Relaxed structures from a DFT study of C on O's site next to interstitial Li in Ga2O3 (C2/m)

They can include metastable forms and reference structures, such as a clean host or a free molecule. Learned potentials proposed many of the starting structures, and made any amorphous part.

A periodic cell (CGa68LiO101, charge -1), relaxed in r2SCAN:
171
Lattice="-3.3555 -4.5596 -11.2827 -1.3864 -12.1589 5.6413 -10.8701 6.0794 -5.6413" pbc="T T T"
Ga -13.517 -1.514 -15.252
Ga -13.515 1.532 -15.244
O -12.991 -4.581 -13.504
O -13.008 -1.514 -13.494
O -12.987 1.552 -13.491
Ga -10.177 -3.066 -12.96
Ga -10.183 -0.024 -12.954
O -9.188 -4.588 -12.675
O -9.196 -1.545 -12.658
Ga -13.395 -6.085 -12.345
Ga -13.348 -3.05 -12.348
Ga -13.347 0.021 -12.338
O -11.515 -6.096 -11.656
O -11.509 -3.042 -11.651
O -5.393 -4.563 -11.635
O -11.504 0.002 -11.634
O -13.575 -7.609 -10.927
O -7.456 -6.088 -10.914
O -13.553 -4.588 -10.926
O -7.451 -3.05 -10.921
O -13.552 -1.516 -10.937
Ga -11.702 -7.609 -10.255
Ga -11.72 -10.666 -10.238
Ga -5.53 -6.072 -10.224
Ga -11.712 -4.555 -10.236
Ga -5.556 -3.03 -10.231
Ga -11.693 -1.511 -10.233
Ga -11.698 1.53 -10.222
O -9.802 -7.604 -9.976
O -9.819 -4.507 -9.973
O -3.619 -6.066 -9.913
O -9.793 -1.508 -9.911
O -9.822 1.497 -9.874
Ga -8.883 -9.172 -9.698
Ga -8.882 -6.038 -9.698
Ga -8.795 -3.02 -9.631
Ga -8.786 0.003 -9.627
O -12.064 -12.187 -9.074
O -12.018 -9.126 -9.087
O -12.022 -6.086 -9.081
O -5.884 -4.555 -9.077
O -12.068 -3.028 -9.082
O -5.899 -1.502 -9.085
O -12.076 0.003 -9.072
O -12.049 3.055 -9.067
O -5.775 -7.589 -9.035
Li -7.348 -7.603 -8.178
O -8.395 -9.149 -7.94
O -8.392 -6.051 -7.944
O -8.345 -3.027 -7.865
O -8.322 0.001 -7.853
O -8.346 -12.176 -7.849
Ga -5.442 -13.668 -7.297
Ga -5.422 -10.626 -7.289
Ga -11.566 -9.131 -7.305
Ga -11.571 -6.071 -7.299
Ga -5.419 -4.553 -7.299
Ga -11.595 -3.024 -7.307
Ga -5.428 -1.506 -7.313
Ga -11.589 0.008 -7.304
Ga -11.58 3.045 -7.295
Ga -5.298 -7.59 -7.114
O -4.427 -12.161 -7.026
O -10.594 -10.663 -7.037
O -4.336 -9.164 -7.038
O -10.595 -7.599 -7.006
O -4.336 -6.017 -7.041
O -10.601 -4.536 -7.045
O -4.423 -3.021 -7.033
O -10.595 -1.508 -7.023
O -10.593 1.521 -7.015
O -10.586 4.563 -7.007
Ga -8.67 -13.68 -6.681
Ga -8.671 -10.627 -6.709
Ga -8.675 -4.57 -6.715
Ga -2.521 -3.026 -6.685
Ga -8.675 -1.523 -6.696
Ga -8.676 1.51 -6.682
Ga -8.765 -7.598 -6.424
O -6.788 -4.471 -6.058
O -6.778 -13.696 -5.999
O -6.788 -10.726 -6.046
O -12.893 -9.102 -5.99
C -6.837 -7.599 -6.013
O -12.901 -6.072 -5.984
O -6.77 -1.506 -6.02
O -6.771 1.517 -6.02
O -8.846 -12.185 -5.283
O -8.971 -9.228 -5.28
O -8.975 -5.966 -5.286
O -2.678 -4.528 -5.279
O -8.845 -3.014 -5.299
O -2.701 -1.506 -5.281
O -8.83 -0.003 -5.296
O -8.837 3.026 -5.281
Ga -6.941 -12.13 -4.614
Ga -6.894 -9.031 -4.641
Ga -13.073 -7.586 -4.591
Ga -6.892 -6.165 -4.646
Ga -6.934 -3.071 -4.633
Ga -6.933 -0.019 -4.621
Ga -6.951 3.022 -4.602
O -5.029 -15.194 -4.26
O -5.018 -12.154 -4.269
O -5.014 -3.046 -4.275
O -11.163 -1.509 -4.261
O -5.027 -0.012 -4.272
O -11.134 1.518 -4.273
O -4.959 -9.125 -4.193
O -11.179 -7.592 -4.234
O -4.958 -6.069 -4.197
O -11.207 -4.521 -4.23
Ga -4.04 -13.674 -3.974
Ga -4.006 -10.649 -3.96
Ga -3.986 -7.596 -3.952
Ga -4 -4.547 -3.956
Ga -10.165 -3.029 -3.991
Ga -4.035 -1.527 -3.973
Ga -10.152 -0.001 -3.979
Ga -10.222 -9.139 -3.944
Ga -10.221 -6.046 -3.946
O -7.259 -10.594 -3.477
O -7.266 -4.603 -3.492
O -7.284 -1.545 -3.467
O -7.289 1.494 -3.451
O -7.382 -7.596 -3.334
O -3.553 -13.665 -2.205
O -3.535 -10.645 -2.183
O -9.737 -9.132 -2.186
O -3.53 -7.591 -2.171
O -9.737 -6.077 -2.186
O -3.535 -4.54 -2.178
O -9.69 -3.048 -2.217
O -3.567 -1.524 -2.199
O -3.58 1.511 -2.2
Ga -6.824 -10.614 -1.699
Ga -6.838 -4.581 -1.713
Ga -6.837 -1.544 -1.692
Ga -6.824 -7.593 -1.625
O -5.828 -12.138 -1.388
O -11.97 -4.552 -1.364
O -5.837 -3.06 -1.407
O -5.82 -9.113 -1.338
O -5.819 -6.071 -1.35
Ga -3.92 -12.152 -1.038
Ga -3.918 -9.113 -1.04
Ga -10.059 -7.608 -1.044
Ga -3.916 -6.067 -1.037
Ga -10.056 -4.558 -1.047
Ga -3.931 -3.038 -1.029
Ga -3.922 -0.007 -1.044
O -8.166 -4.575 -0.386
O -2.041 -9.105 -0.34
O -8.184 -7.616 -0.34
O -2.035 -6.062 -0.338
O -2.033 -3.028 -0.338
O -4.092 -10.635 0.371
O -4.09 -7.586 0.377
O -10.226 -6.077 0.364
O -4.094 -4.54 0.381
Ga -2.221 -10.62 1.062
Ga -2.206 -7.584 1.065
Ga -2.175 -4.552 1.064
O -6.468 -6.145 1.328
O -6.431 -9.14 1.382
Ga -5.432 -10.65 1.668
Ga -5.433 -7.626 1.664
O -2.565 -12.149 2.217
O -2.582 -9.099 2.221
O -2.534 -6.062 2.218
Ga -2.087 -12.153 3.987
